Relaxed structures: Fm-3m Au(111) on I41md TaAs(001)

5 cells of Au(111) on 3 of TaAs(001), with [1-21] along [1-10]; the film is strained by +0.3% and −3.5% in the plane and +2.2% along its normal. The learned potential PET-MAD placed the film on the substrate, for up to three pairs of terminations. DFT then relaxed up to 6 Å on each side of the interface, with the rest of the substrate held and the rest of the film rigid, and the same atoms of each slab alone.

The interface (As12Au25Ta12), relaxed in r2SCAN+rVV10:
49
Lattice="3.4374 3.4374 0 -6.8749 3.4374 0 0 0 35.84" pbc="T T F"
As 0.003 1.709 7.018
As -3.434 5.146 7.018
As 0.003 5.146 7.018
Ta -5.15 3.426 7.976
Ta -1.712 3.426 7.976
Ta 1.725 3.426 7.976
As -6.871 3.435 9.981
As -3.433 3.435 9.981
As 0.004 3.435 9.981
Ta -1.715 1.717 10.963
Ta -5.152 5.155 10.963
Ta -1.715 5.155 10.963
As -5.158 3.434 12.913
As -1.724 3.429 12.906
As 1.723 3.441 12.907
Ta 0.006 1.728 13.872
Ta -0.009 5.142 13.874
Ta -3.44 5.152 13.863
As -1.715 1.715 15.836
As 1.758 1.763 15.832
As -1.773 5.093 15.829
Ta -3.515 3.358 16.767
Ta 0 3.439 16.774
Ta -6.813 3.492 16.766
Au -5.162 3.484 19.031
Au -2.324 4.233 19.043
Au 0.366 4.935 19.032
Au -0.389 2.005 19.052
Au 2.287 2.731 19.059
Au 0.156 0.518 21.5
Au -1.895 2.608 21.493
Au 0.82 3.302 21.487
Au -3.97 4.664 21.482
Au -1.212 5.368 21.507
Au -1.417 1.054 23.904
Au 1.333 1.742 23.904
Au -3.479 3.117 23.904
Au -0.729 3.804 23.904
Au -2.792 5.867 23.904
Au -3.019 1.511 26.332
Au -0.269 2.199 26.332
Au 2.481 2.886 26.332
Au -5.081 3.574 26.332
Au -2.331 4.261 26.332
Au 0.195 0.603 28.824
Au -1.868 2.665 28.824
Au 0.882 3.353 28.824
Au -3.93 4.728 28.824
Au -1.181 5.415 28.824

The strained slab of Fm-3m Au(111) alone (Au25), relaxed in r2SCAN+rVV10:
25
Lattice="3.4374 3.4374 0 -6.8749 3.4374 0 0 0 23.04" pbc="T T F"
Au -0.391 2.077 6.651
Au 2.358 2.765 6.653
Au -5.205 3.452 6.657
Au -2.455 4.138 6.662
Au 0.297 4.826 6.654
Au 0.097 0.503 9.116
Au -1.963 2.566 9.116
Au 0.785 3.253 9.114
Au -4.026 4.631 9.116
Au -1.274 5.318 9.113
Au -1.467 0.995 11.524
Au 1.282 1.682 11.524
Au -3.53 3.057 11.524
Au -0.78 3.745 11.524
Au -2.842 5.807 11.524
Au -0.32 2.139 13.952
Au 2.43 2.827 13.952
Au -5.132 3.514 13.952
Au -2.382 4.202 13.952
Au 0.368 4.889 13.952
Au 0.144 0.543 16.443
Au -1.919 2.606 16.443
Au 0.831 3.293 16.443
Au -3.981 4.668 16.443
Au -1.231 5.356 16.443
